Relaxed surfaces of FeCr3N2 (P4/nmm)

Miller indices refer to the conventional cell with roughly a = 2.9 Å, c = 14.5 Å. A slab's termination, or an adsorbate's site, needn't be the most stable one. Unless it was free, the lattice is the bulk crystal's, which may come from another functional.

A (001) slab (12 Cr, 4 Fe and 8 N atoms), relaxed in RPBE:
24
Lattice="2.9309 0 0 0 2.9309 0 0 0 40.4906" pbc="T T F"
N 2.198 2.198 7.195
Cr 0.733 0.733 7.263
N 0.733 0.733 9.249
Cr 2.198 2.198 9.313
Cr 0.733 0.733 11.124
Fe 2.198 2.198 12.461
Fe 0.733 0.733 13.958
Cr 2.198 2.198 15.293
Cr 0.733 0.733 17.067
N 2.198 2.198 17.185
N 0.733 0.733 19.147
Cr 2.198 2.198 19.281
Cr 0.733 0.733 21.209
N 2.198 2.198 21.344
N 0.733 0.733 23.306
Cr 2.198 2.198 23.423
Cr 0.733 0.733 25.198
Fe 2.198 2.198 26.533
Fe 0.733 0.733 28.03
Cr 2.198 2.198 29.366
Cr 0.733 0.733 31.178
N 2.198 2.198 31.241
Cr 2.198 2.198 33.228
N 0.733 0.733 33.295

A (001) slab with H added as an adsorbate (48 Cr, 16 Fe, 1 H and 32 N atoms, net moment 1.1 μB), relaxed in RPBE with the first 80 atoms held:
97
Lattice="5.8617 0 0 0 5.8617 0 0 0 40.4906" pbc="T T F"
N 2.198 2.198 5.945
N 5.129 2.198 5.945
N 2.198 5.129 5.945
N 5.129 5.129 5.945
Cr 0.733 0.733 6.013
Cr 3.664 0.733 6.013
Cr 0.733 3.664 6.013
Cr 3.664 3.664 6.013
N 0.733 0.733 7.999
N 3.664 0.733 7.999
N 0.733 3.664 7.999
N 3.664 3.664 7.999
Cr 2.198 2.198 8.063
Cr 5.129 2.198 8.063
Cr 2.198 5.129 8.063
Cr 5.129 5.129 8.063
Cr 0.733 0.733 9.874
Cr 3.664 0.733 9.874
Cr 0.733 3.664 9.874
Cr 3.664 3.664 9.874
Fe 2.198 2.198 11.211
Fe 5.129 2.198 11.211
Fe 2.198 5.129 11.211
Fe 5.129 5.129 11.211
Fe 0.733 0.733 12.708
Fe 3.664 0.733 12.708
Fe 0.733 3.664 12.708
Fe 3.664 3.664 12.708
Cr 2.198 2.198 14.043
Cr 5.129 2.198 14.043
Cr 2.198 5.129 14.043
Cr 5.129 5.129 14.043
Cr 0.733 0.733 15.817
Cr 3.664 0.733 15.817
Cr 0.733 3.664 15.817
Cr 3.664 3.664 15.817
N 2.198 2.198 15.935
N 5.129 2.198 15.935
N 2.198 5.129 15.935
N 5.129 5.129 15.935
N 0.733 0.733 17.897
N 3.664 0.733 17.897
N 0.733 3.664 17.897
N 3.664 3.664 17.897
Cr 2.198 2.198 18.031
Cr 5.129 2.198 18.031
Cr 2.198 5.129 18.031
Cr 5.129 5.129 18.031
Cr 0.733 0.733 19.959
Cr 3.664 0.733 19.959
Cr 0.733 3.664 19.959
Cr 3.664 3.664 19.959
N 2.198 2.198 20.094
N 5.129 2.198 20.094
N 2.198 5.129 20.094
N 5.129 5.129 20.094
N 0.733 0.733 22.056
N 3.664 0.733 22.056
N 0.733 3.664 22.056
N 3.664 3.664 22.056
Cr 2.198 2.198 22.173
Cr 5.129 2.198 22.173
Cr 2.198 5.129 22.173
Cr 5.129 5.129 22.173
Cr 0.733 0.733 23.948
Cr 3.664 0.733 23.948
Cr 0.733 3.664 23.948
Cr 3.664 3.664 23.948
Fe 2.198 2.198 25.283
Fe 5.129 2.198 25.283
Fe 2.198 5.129 25.283
Fe 5.129 5.129 25.283
Fe 0.733 0.733 26.78
Fe 3.664 0.733 26.78
Fe 0.733 3.664 26.78
Fe 3.664 3.664 26.78
Cr 2.198 2.198 28.116
Cr 5.129 2.198 28.116
Cr 2.198 5.129 28.116
Cr 5.129 5.129 28.116
Cr 0.733 0.733 29.804
Cr 3.664 0.733 29.941
Cr 0.733 3.664 29.941
Cr 3.664 3.664 29.916
N 2.187 2.187 30.001
N 5.141 2.187 30.001
N 2.187 5.141 30.001
N 5.141 5.141 30.002
Cr 2.228 2.228 32.007
Cr 5.101 2.227 32.007
N 3.664 3.664 32.044
Cr 2.227 5.101 32.007
Cr 5.101 5.101 32.007
N 3.664 0.733 32.07
N 0.733 3.664 32.07
N 0.733 0.733 32.501
H 0.734 0.734 33.533

A (001) slab with H added as an adsorbate (48 Cr, 16 Fe, 1 H and 32 N atoms, net moment 1 μB), relaxed in RPBE with the first 80 atoms held:
97
Lattice="5.8617 0 0 0 5.8617 0 0 0 40.4906" pbc="T T F"
N 2.198 2.198 5.945
N 5.129 2.198 5.945
N 2.198 5.129 5.945
N 5.129 5.129 5.945
Cr 0.733 0.733 6.013
Cr 3.664 0.733 6.013
Cr 0.733 3.664 6.013
Cr 3.664 3.664 6.013
N 0.733 0.733 7.999
N 3.664 0.733 7.999
N 0.733 3.664 7.999
N 3.664 3.664 7.999
Cr 2.198 2.198 8.063
Cr 5.129 2.198 8.063
Cr 2.198 5.129 8.063
Cr 5.129 5.129 8.063
Cr 0.733 0.733 9.874
Cr 3.664 0.733 9.874
Cr 0.733 3.664 9.874
Cr 3.664 3.664 9.874
Fe 2.198 2.198 11.211
Fe 5.129 2.198 11.211
Fe 2.198 5.129 11.211
Fe 5.129 5.129 11.211
Fe 0.733 0.733 12.708
Fe 3.664 0.733 12.708
Fe 0.733 3.664 12.708
Fe 3.664 3.664 12.708
Cr 2.198 2.198 14.043
Cr 5.129 2.198 14.043
Cr 2.198 5.129 14.043
Cr 5.129 5.129 14.043
Cr 0.733 0.733 15.817
Cr 3.664 0.733 15.817
Cr 0.733 3.664 15.817
Cr 3.664 3.664 15.817
N 2.198 2.198 15.935
N 5.129 2.198 15.935
N 2.198 5.129 15.935
N 5.129 5.129 15.935
N 0.733 0.733 17.897
N 3.664 0.733 17.897
N 0.733 3.664 17.897
N 3.664 3.664 17.897
Cr 2.198 2.198 18.031
Cr 5.129 2.198 18.031
Cr 2.198 5.129 18.031
Cr 5.129 5.129 18.031
Cr 0.733 0.733 19.959
Cr 3.664 0.733 19.959
Cr 0.733 3.664 19.959
Cr 3.664 3.664 19.959
N 2.198 2.198 20.094
N 5.129 2.198 20.094
N 2.198 5.129 20.094
N 5.129 5.129 20.094
N 0.733 0.733 22.056
N 3.664 0.733 22.056
N 0.733 3.664 22.056
N 3.664 3.664 22.056
Cr 2.198 2.198 22.173
Cr 5.129 2.198 22.173
Cr 2.198 5.129 22.173
Cr 5.129 5.129 22.173
Cr 0.733 0.733 23.948
Cr 3.664 0.733 23.948
Cr 0.733 3.664 23.948
Cr 3.664 3.664 23.948
Fe 2.198 2.198 25.283
Fe 5.129 2.198 25.283
Fe 2.198 5.129 25.283
Fe 5.129 5.129 25.283
Fe 0.733 0.733 26.78
Fe 3.664 0.733 26.78
Fe 0.733 3.664 26.78
Fe 3.664 3.664 26.78
Cr 2.198 2.198 28.116
Cr 5.129 2.198 28.116
Cr 2.198 5.129 28.116
Cr 5.129 5.129 28.116
Cr 0.749 0.749 29.938
Cr 3.648 0.749 29.938
Cr 0.749 3.648 29.938
Cr 3.648 3.648 29.938
N 2.198 2.198 29.984
N 5.129 2.198 29.989
N 2.198 5.129 29.989
N 5.129 5.129 29.994
Cr 5.129 5.129 31.94
N 0.727 0.727 32.022
N 3.67 0.727 32.022
Cr 5.129 2.198 31.961
N 0.727 3.67 32.022
N 3.67 3.67 32.022
Cr 2.198 5.129 31.961
Cr 2.198 2.198 32.244
H 2.198 2.198 33.865

A (001) slab with OH added as an adsorbate (48 Cr, 16 Fe, 1 H, 32 N and 1 O atoms, net moment 1.1 μB), relaxed in RPBE with the first 80 atoms held:
98
Lattice="5.8617 0 0 0 5.8617 0 0 0 40.4906" pbc="T T F"
N 2.198 2.198 5.945
N 5.129 2.198 5.945
N 2.198 5.129 5.945
N 5.129 5.129 5.945
Cr 0.733 0.733 6.013
Cr 3.664 0.733 6.013
Cr 0.733 3.664 6.013
Cr 3.664 3.664 6.013
N 0.733 0.733 7.999
N 3.664 0.733 7.999
N 0.733 3.664 7.999
N 3.664 3.664 7.999
Cr 2.198 2.198 8.063
Cr 5.129 2.198 8.063
Cr 2.198 5.129 8.063
Cr 5.129 5.129 8.063
Cr 0.733 0.733 9.874
Cr 3.664 0.733 9.874
Cr 0.733 3.664 9.874
Cr 3.664 3.664 9.874
Fe 2.198 2.198 11.211
Fe 5.129 2.198 11.211
Fe 2.198 5.129 11.211
Fe 5.129 5.129 11.211
Fe 0.733 0.733 12.708
Fe 3.664 0.733 12.708
Fe 0.733 3.664 12.708
Fe 3.664 3.664 12.708
Cr 2.198 2.198 14.043
Cr 5.129 2.198 14.043
Cr 2.198 5.129 14.043
Cr 5.129 5.129 14.043
Cr 0.733 0.733 15.817
Cr 3.664 0.733 15.817
Cr 0.733 3.664 15.817
Cr 3.664 3.664 15.817
N 2.198 2.198 15.935
N 5.129 2.198 15.935
N 2.198 5.129 15.935
N 5.129 5.129 15.935
N 0.733 0.733 17.897
N 3.664 0.733 17.897
N 0.733 3.664 17.897
N 3.664 3.664 17.897
Cr 2.198 2.198 18.031
Cr 5.129 2.198 18.031
Cr 2.198 5.129 18.031
Cr 5.129 5.129 18.031
Cr 0.733 0.733 19.959
Cr 3.664 0.733 19.959
Cr 0.733 3.664 19.959
Cr 3.664 3.664 19.959
N 2.198 2.198 20.094
N 5.129 2.198 20.094
N 2.198 5.129 20.094
N 5.129 5.129 20.094
N 0.733 0.733 22.056
N 3.664 0.733 22.056
N 0.733 3.664 22.056
N 3.664 3.664 22.056
Cr 2.198 2.198 22.173
Cr 5.129 2.198 22.173
Cr 2.198 5.129 22.173
Cr 5.129 5.129 22.173
Cr 0.733 0.733 23.948
Cr 3.664 0.733 23.948
Cr 0.733 3.664 23.948
Cr 3.664 3.664 23.948
Fe 2.198 2.198 25.283
Fe 5.129 2.198 25.283
Fe 2.198 5.129 25.283
Fe 5.129 5.129 25.283
Fe 0.733 0.733 26.78
Fe 3.664 0.733 26.78
Fe 0.733 3.664 26.78
Fe 3.664 3.664 26.78
Cr 2.198 2.198 28.116
Cr 5.129 2.198 28.116
Cr 2.198 5.129 28.116
Cr 5.129 5.129 28.116
Cr 3.647 0.75 29.934
Cr 0.75 0.751 29.926
Cr 0.752 3.645 29.94
Cr 3.645 3.646 29.926
N 2.199 2.197 30.01
N 5.129 2.2 29.987
N 2.196 5.129 29.987
N 5.131 5.127 29.987
Cr 5.128 5.13 31.92
N 0.724 0.73 31.991
N 3.678 0.718 32.002
Cr 5.119 2.196 31.952
N 0.727 3.669 32.031
N 3.666 3.672 31.991
Cr 2.2 5.139 31.952
Cr 2.191 2.205 32.302
O 2.273 2.123 34.161
H 1.668 2.728 34.622

A (001) slab (48 Cr, 16 Fe and 32 N atoms), relaxed in RPBE with the first 80 atoms held:
96
Lattice="5.8617 0 0 0 5.8617 0 0 0 40.4906" pbc="T T F"
N 2.198 2.198 5.945
N 5.129 2.198 5.945
N 2.198 5.129 5.945
N 5.129 5.129 5.945
Cr 0.733 0.733 6.013
Cr 3.664 0.733 6.013
Cr 0.733 3.664 6.013
Cr 3.664 3.664 6.013
N 0.733 0.733 7.999
N 3.664 0.733 7.999
N 0.733 3.664 7.999
N 3.664 3.664 7.999
Cr 2.198 2.198 8.063
Cr 5.129 2.198 8.063
Cr 2.198 5.129 8.063
Cr 5.129 5.129 8.063
Cr 0.733 0.733 9.874
Cr 3.664 0.733 9.874
Cr 0.733 3.664 9.874
Cr 3.664 3.664 9.874
Fe 2.198 2.198 11.211
Fe 5.129 2.198 11.211
Fe 2.198 5.129 11.211
Fe 5.129 5.129 11.211
Fe 0.733 0.733 12.708
Fe 3.664 0.733 12.708
Fe 0.733 3.664 12.708
Fe 3.664 3.664 12.708
Cr 2.198 2.198 14.043
Cr 5.129 2.198 14.043
Cr 2.198 5.129 14.043
Cr 5.129 5.129 14.043
Cr 0.733 0.733 15.817
Cr 3.664 0.733 15.817
Cr 0.733 3.664 15.817
Cr 3.664 3.664 15.817
N 2.198 2.198 15.935
N 5.129 2.198 15.935
N 2.198 5.129 15.935
N 5.129 5.129 15.935
N 0.733 0.733 17.897
N 3.664 0.733 17.897
N 0.733 3.664 17.897
N 3.664 3.664 17.897
Cr 2.198 2.198 18.031
Cr 5.129 2.198 18.031
Cr 2.198 5.129 18.031
Cr 5.129 5.129 18.031
Cr 0.733 0.733 19.959
Cr 3.664 0.733 19.959
Cr 0.733 3.664 19.959
Cr 3.664 3.664 19.959
N 2.198 2.198 20.094
N 5.129 2.198 20.094
N 2.198 5.129 20.094
N 5.129 5.129 20.094
N 0.733 0.733 22.056
N 3.664 0.733 22.056
N 0.733 3.664 22.056
N 3.664 3.664 22.056
Cr 2.198 2.198 22.173
Cr 5.129 2.198 22.173
Cr 2.198 5.129 22.173
Cr 5.129 5.129 22.173
Cr 0.733 0.733 23.948
Cr 3.664 0.733 23.948
Cr 0.733 3.664 23.948
Cr 3.664 3.664 23.948
Fe 2.198 2.198 25.283
Fe 5.129 2.198 25.283
Fe 2.198 5.129 25.283
Fe 5.129 5.129 25.283
Fe 0.733 0.733 26.78
Fe 3.664 0.733 26.78
Fe 0.733 3.664 26.78
Fe 3.664 3.664 26.78
Cr 2.198 2.198 28.116
Cr 5.129 2.198 28.116
Cr 2.198 5.129 28.116
Cr 5.129 5.129 28.116
Cr 0.735 0.732 29.928
Cr 3.665 0.731 29.929
Cr 0.735 3.661 29.928
Cr 3.665 3.661 29.928
N 2.201 2.195 29.994
N 5.131 2.196 29.99
N 2.201 5.127 29.99
N 5.132 5.126 29.992
N 0.736 0.729 32.046
N 3.668 0.729 32.047
Cr 2.2 2.197 31.992
Cr 5.131 2.196 31.975
N 0.736 3.66 32.047
N 3.668 3.66 32.046
Cr 2.2 5.127 31.975
Cr 5.131 5.127 31.981
